Relaxed crystal structures

TaMo2Sn (P42/mmc), relaxed in r2SCAN:
{"group": "P4_2/mmc", "cell": {"a": 5.139, "c": 5.184}, "sites": [["Ta", "2e", 0, 0, 0.25], ["Sn", "2c", 0, 0.5, 0], ["Mo", "4k", 0.2519, 0.5, 0.5]]}

Hf4TaMo7 (R-3m), relaxed in r2SCAN:
{"group": "R-3m", "cell": {"a": 5.335, "c": 26.49}, "sites": [["Ta", "3a", 0, 0, 0], ["Mo", "3b", 0, 0, 0.5], ["Mo", "18h", 0.4995, 0.5005, 0.2492], ["Hf", "6c", 0, 0, 0.1875], ["Hf", "6c", 0, 0, 0.312]]}

Lu4Mo5Re3 (R-3m), relaxed in r2SCAN:
{"group": "R-3m", "cell": {"a": 5.39, "c": 26.545}, "sites": [["Re", "9e", 0.5, 0, 0], ["Mo", "9d", 0.5, 0, 0.5], ["Mo", "6c", 0, 0, 0.2502], ["Lu", "6c", 0, 0, 0.0602], ["Lu", "6c", 0, 0, 0.4354]]}

Hf4Ta3Mo4Os (R3m), relaxed in r2SCAN:
{"group": "R3m", "cell": {"a": 5.428, "c": 26.004}, "sites": [["Os", "3a", 0, 0, 0.998], ["Mo", "3a", 0, 0, 0.5003], ["Mo", "9b", 0.5001, 0.4999, 0.2491], ["Ta", "9b", 0.5, 0.5, 0.7486], ["Hf", "3a", 0, 0, 0.1885], ["Hf", "3a", 0, 0, 0.3098], ["Hf", "3a", 0, 0, 0.8139], ["Hf", "3a", 0, 0, 0.6834]]}

Hf4Ta3Mo4Os (C2/m), relaxed in r2SCAN:
{"group": "C2/m", "cell": {"a": 9.319, "b": 5.436, "c": 9.236, "beta": 109.18}, "sites": [["Os", "2b", 0, 0.5, 0], ["Ta", "4e", 0.25, 0.25, 0], ["Ta", "2c", 0, 0, 0.5], ["Mo", "4f", 0.25, 0.25, 0.5], ["Mo", "4i", 0.2528, 0, 0.7475], ["Hf", "4i", 0.0611, 0, 0.1866], ["Hf", "4i", 0.4365, 0, 0.3112]]}

Hf3Ta4Mo4Re (R3m), relaxed in r2SCAN:
{"group": "R3m", "cell": {"a": 5.414, "c": 25.862}, "sites": [["Re", "3a", 0, 0, 0.998], ["Mo", "3a", 0, 0, 0.5018], ["Mo", "9b", 0.5001, 0.4999, 0.2493], ["Ta", "9b", 0.4995, 0.5005, 0.7503], ["Ta", "3a", 0, 0, 0.1889], ["Hf", "3a", 0, 0, 0.3099], ["Hf", "3a", 0, 0, 0.8149], ["Hf", "3a", 0, 0, 0.6843]]}

Hf4Ta3Mo4Os (P4/mmm), relaxed in r2SCAN:
{"group": "P4/mmm", "cell": {"a": 3.27, "c": 19.875}, "sites": [["Os", "1a", 0, 0, 0], ["Hf", "2h", 0.5, 0.5, 0.0814], ["Mo", "2g", 0, 0, 0.1672], ["Hf", "2h", 0.5, 0.5, 0.2503], ["Mo", "2g", 0, 0, 0.3395], ["Ta", "2h", 0.5, 0.5, 0.4132], ["Ta", "1b", 0, 0, 0.5]]}

Hf4Ta3Mo4Os (Amm2), relaxed in r2SCAN:
{"group": "Amm2", "cell": {"a": 8.618, "b": 5.469, "c": 9.392}, "sites": [["Mo", "4c", 0.251, 0, 0], ["Os", "2a", 0, 0, 0.1654], ["Ta", "4d", 0, 0.2544, 0.9106], ["Ta", "2b", 0.5, 0, 0.8215], ["Mo", "4e", 0.5, 0.2542, 0.0758], ["Hf", "4c", 0.1893, 0, 0.6614], ["Hf", "4c", 0.3109, 0, 0.3267]]}

Hf5TaMo4Re2 (Amm2), relaxed in r2SCAN:
{"group": "Amm2", "cell": {"a": 8.615, "b": 5.368, "c": 9.555}, "sites": [["Mo", "4c", 0.2496, 0, 0], ["Hf", "2a", 0, 0, 0.1745], ["Re", "4d", 0, 0.2566, 0.9207], ["Ta", "2b", 0.5, 0, 0.8327], ["Mo", "4e", 0.5, 0.2535, 0.0878], ["Hf", "4c", 0.1904, 0, 0.6697], ["Hf", "4c", 0.3096, 0, 0.3407]]}
